Relaxed point defects in MgBiK (P4/nmm)

Each is one defect in a periodic cell, named by the atoms that it adds and removes. Nearby atoms may have rearranged, and its site needn't be the most stable one. Unless it was free, the lattice is the bulk crystal's, which may come from another functional.

One Mg vacancy (Bi20K20Mg19), relaxed in r2SCAN:
59
Lattice="4.8977 9.7954 -8.4168 4.8977 9.7954 8.4168 9.7954 -4.8977 8.4168" pbc="T T T"
Bi 6.035 11.022 -6.69
K 6.122 6.15 -2.958
K 6.11 11.032 -2.969
Bi 3.675 3.761 -1.727
Bi 8.565 8.581 -1.742
Bi 8.577 13.459 -1.742
Mg 6.077 3.628 -0.002
Mg 3.671 6.138 -0.018
Mg 8.543 6.118 -0.024
Mg 13.453 6.12 0.018
Mg 6.125 8.585 0.003
Mg 11.006 8.574 -0.003
Mg 8.571 11.02 0
Mg 11.017 13.455 0.003
Mg 8.599 15.921 -0.024
Bi 6.21 1.223 1.727
Bi 6.118 6.122 1.714
Bi 10.98 6.12 1.71
Bi 6.132 11.026 1.742
Bi 11.01 11.014 1.742
Bi 11.024 15.918 1.714
K 3.671 -1.106 2.797
K 3.676 3.555 2.797
K 8.576 3.67 2.937
K 13.463 3.676 2.937
K 8.559 8.559 2.969
K 13.441 8.571 2.958
K 8.583 13.481 2.969
K 13.454 13.46 2.955
K 6.134 1.212 5.448
K 11.023 1.23 5.48
K 6.122 6.094 5.459
K 11.017 6.117 5.48
K 15.926 11.006 5.462
K 15.909 15.932 5.462
K 6.24 11.022 5.62
K 10.902 11.017 5.62
Bi 8.572 -1.228 6.703
Bi 8.573 3.634 6.707
Bi 13.466 3.713 6.707
Bi 8.569 8.483 6.69
Bi 13.468 8.575 6.703
Bi 13.466 13.462 6.683
Mg 11.065 -1.269 8.419
Mg 8.575 1.197 8.441
Mg 11.02 3.673 8.431
Mg 8.573 6.106 8.398
Mg 13.465 6.15 8.441
Mg 6.167 8.616 8.414
Mg 10.974 8.616 8.419
Mg 15.932 8.568 8.414
Mg 13.484 11.022 8.435
Mg 15.918 13.469 8.402
Bi 15.957 11.022 10.127
Bi 11.027 1.221 10.151
Bi 11.013 6.125 10.151
K 13.483 3.682 11.372
K 13.497 8.571 11.375
Bi 13.472 3.68 15.099
